Relaxed crystal structures

Ag3Au5S4 (R-3m), relaxed in r2SCAN:
{"group": "R-3m", "cell": {"a": 13.959, "c": 8.87}, "sites": [["Au", "3a", 0, 0, 0], ["Au", "9e", 0.5, 0, 0], ["Au", "18h", 0.908, 0.092, 0.3372], ["Ag", "18g", 0.3661, 0, 0.5], ["S", "6c", 0, 0, 0.2596], ["S", "18h", 0.8155, 0.1845, 0.4064]]}

TlAuS (C2/m), relaxed in r2SCAN:
{"group": "C2/m", "cell": {"a": 9.446, "b": 10.83, "c": 7.267, "beta": 115.98}, "sites": [["Tl", "4g", 0, 0.1968, 0], ["Tl", "4i", 0.277, 0, 0.6044], ["Au", "8j", 0.1248, 0.3394, 0.7369], ["S", "4h", 0, 0.1845, 0.5], ["S", "4i", 0.2576, 0, 0.0343]]}

Tl2Au4S3 (Pmmn), relaxed in r2SCAN:
{"group": "Pmmn", "origin": 2, "cell": {"a": 7.575, "b": 12.18, "c": 4.805}, "sites": [["Tl", "4f", 0.5256, 0.25, 0.2613], ["Au", "4c", 0, 0, 0], ["Au", "4e", 0.25, 0.0918, 0.5552], ["S", "4e", 0.25, 0.9432, 0.2487], ["S", "2a", 0.25, 0.25, 0.8246]]}

Au2SnS2 (P21/c), relaxed in r2SCAN:
{"group": "P2_1/n", "cell": {"a": 8.218, "b": 9.605, "c": 8.428, "beta": 125.64}, "sites": [["Sn", "4e", 0.1714, 0.5546, 0.8152], ["Au", "4e", 0.0246, 0.2357, 0.122], ["Au", "4e", 1.0079, 0.1326, 0.7692], ["S", "4e", -0.0218, 0.3533, 0.8562], ["S", "4e", 0.0016, 0.0935, 0.3328]]}

NaAuS (C2/m), relaxed in r2SCAN:
{"group": "C2/m", "cell": {"a": 10.526, "b": 10.965, "c": 5.643, "beta": 110.06}, "sites": [["Na", "4g", 0, 0.1709, 0], ["Na", "4i", 0.1994, 0, 0.574], ["Au", "8j", 0.1471, 0.3404, 0.7212], ["S", "4h", 0, 0.1899, 0.5], ["S", "4i", 0.2165, 0, 0.0742]]}

Tl3Au5S4 (R-3m), relaxed in r2SCAN:
{"group": "R-3m", "cell": {"a": 14.982, "c": 10.03}, "sites": [["Au", "3a", 0, 0, 0], ["Au", "9e", 0.5, 0, 0], ["Au", "18h", 0.9208, 0.0792, 0.3441], ["Tl", "18g", 0.3831, 0, 0.5], ["S", "6c", 0, 0, 0.2344], ["S", "18h", 0.8389, 0.1611, 0.4363]]}

TlAu3S2 (P-3m1), relaxed in PBEsol:
{"group": "P-3m1", "cell": {"a": 5.876, "c": 4.891}, "sites": [["Tl", "1a", 0, 0, 0], ["Au", "3f", 0.5, 0, 0.5], ["S", "2d", "1/3", "2/3", 0.1713]]}

TlAu3S2 (Ima2), relaxed in r2SCAN:
{"group": "Ima2", "cell": {"a": 7.422, "b": 9.114, "c": 8.486}, "sites": [["Tl", "4a", 0, 0, 0], ["Au", "8c", 0.002, 0.1636, 0.4444], ["Au", "4b", 0.25, 0.9309, 0.7047], ["S", "4b", 0.25, 0.3268, 0.1128], ["S", "4b", 0.25, 0.8164, 0.2799]]}

Li3Au5S4 (R-3m), relaxed in HSEsol:
{"group": "R-3m", "cell": {"a": 13.656, "c": 8.62}, "sites": [["Li", "18f", 0.3769, 0, 0], ["Au", "3b", 0, 0, 0.5], ["Au", "9d", 0.5, 0, 0.5], ["Au", "18h", 0.0916, 0.9084, 0.1515], ["S", "6c", 0, 0, 0.2357], ["S", "18h", 0.1475, 0.8525, 0.571]]}

Na7Au9S8 (C2), relaxed in PBEsol:
{"group": "C2", "cell": {"a": 10.222, "b": 14.199, "c": 9.282, "beta": 127.21}, "sites": [["Na", "2a", 0, 0.0744, 0], ["Na", "2b", 0, 0.3889, 0.5], ["Na", "2b", 0, 0.6272, 0.5], ["Na", "4c", 0.5731, 0.8227, 0.8794], ["Na", "4c", 0.5671, 0.2006, 0.8792], ["Au", "2a", 0, 0.5101, 0], ["Au", "4c", 0.7346, 0.7447, 0.4938], ["Au", "4c", 0.1374, 0.8694, 0.7218], ["Au", "4c", 0.1269, 0.1302, 0.724], ["Au", "4c", 0.7385, 1.0042, 0.4588], ["S", "4c", 0.0004, 0.9965, 0.7254], ["S", "4c", 0.2784, 0.7322, 0.7628], ["S", "4c", 0.2592, 0.2691, 0.7551], ["S", "4c", 0.4617, 1.0105, 0.221]]}

NaAuS (Ccc2), relaxed in PBEsol:
{"group": "Ccc2", "cell": {"a": 14.634, "b": 10.726, "c": 6.964}, "sites": [["Na", "8d", 0.9402, 0.1295, 0.088], ["Na", "4c", 0.75, 0.25, 0.25], ["Na", "4b", 0, 0.5, 0.2376], ["Au", "8d", 0.8679, 0.2472, 0.7201], ["Au", "8d", 0.7492, 0.9914, 0.4781], ["S", "8d", 0.8782, 0.1136, 0.4634], ["S", "8d", 0.8801, 0.3712, 0.9887]]}

KAuS (Ccc2), relaxed in HSEsol:
{"group": "Ccc2", "cell": {"a": 15.513, "b": 11.454, "c": 7.559}, "sites": [["K", "8d", 0.9424, 0.1364, 0.09], ["K", "4c", 0.75, 0.25, 0.2326], ["K", "4b", 0, 0.5, 0.18], ["Au", "8d", 0.8541, 0.2383, 0.7042], ["Au", "8d", 0.7485, 0.9877, 0.4524], ["S", "8d", 0.8677, 0.1066, 0.4756], ["S", "8d", 0.87, 0.3683, 0.935]]}

Na3Au5S4 (Ccc2), relaxed in r2SCAN:
{"group": "Ccc2", "cell": {"a": 14.869, "b": 10.6, "c": 7}, "sites": [["Na", "8d", 0.94, 0.1318, 0.088], ["Na", "4c", 0.75, 0.25, 0.2661], ["Au", "4b", 0, 0.5, 0.9994], ["Au", "8d", 0.8726, 0.2586, 0.7168], ["Au", "8d", 0.7528, 0.9968, 0.4877], ["S", "8d", 0.8821, 0.1175, 0.4651], ["S", "8d", 0.874, 0.3722, 0.9995]]}

Na3Au5S4 (R-3m), relaxed in r2SCAN:
{"group": "R-3m", "cell": {"a": 14.503, "c": 9.084}, "sites": [["Au", "3a", 0, 0, 0], ["Au", "9e", 0.5, 0, 0], ["Au", "18h", 0.9142, 0.0858, 0.347], ["Na", "18g", 0.3773, 0, 0.5], ["S", "6c", 0, 0, 0.2548], ["S", "18h", 0.8254, 0.1746, 0.4128]]}

Na3Au5S4 (Ccce), relaxed in r2SCAN:
{"group": "Ccce", "origin": 2, "cell": {"a": 14.75, "b": 20.968, "c": 7.174}, "sites": [["Na", "8f", 0, 0.1383, 0.25], ["Na", "16i", 0.1887, 0.0644, 0.0753], ["Au", "8c", 0.25, 0.25, 0], ["Au", "8d", 0, 0, 0], ["Au", "8g", 0, 0.25, 0.5386], ["Au", "16i", 0.1252, 0.1295, 0.6981], ["S", "16i", 0.1288, 0.0605, 0.4465], ["S", "16i", 0.1254, 0.1842, 0.9794]]}
